Relaxed crystal structures

TlTaBr6 (F-43m), relaxed in r2SCAN+rVV10:
{"group": "F-43m", "cell": {"a": 10.299}, "sites": [["Tl", "4a", 0, 0, 0], ["Ta", "4c", 0.25, 0.25, 0.25], ["Br", "24g", 0.0059, 0.25, 0.25]]}

ArTlTaCl6 (F-43m), relaxed in r2SCAN+rVV10:
{"group": "F-43m", "cell": {"a": 9.886}, "sites": [["Tl", "4a", 0, 0, 0], ["Ar", "4b", 0.5, 0.5, 0.5], ["Ta", "4c", 0.25, 0.25, 0.25], ["Cl", "24g", 0.0116, 0.25, 0.25]]}

TlTaXeCl6 (F-43m), relaxed in r2SCAN+rVV10:
{"group": "F-43m", "cell": {"a": 10.232}, "sites": [["Tl", "4a", 0, 0, 0], ["Xe", "4b", 0.5, 0.5, 0.5], ["Ta", "4c", 0.25, 0.25, 0.25], ["Cl", "24g", 0.0193, 0.25, 0.25]]}

TlTaKrCl6 (F-43m), relaxed in r2SCAN+rVV10:
{"group": "F-43m", "cell": {"a": 9.997}, "sites": [["Tl", "4a", 0, 0, 0], ["Kr", "4b", 0.5, 0.5, 0.5], ["Ta", "4c", 0.25, 0.25, 0.25], ["Cl", "24g", 0.014, 0.25, 0.25]]}
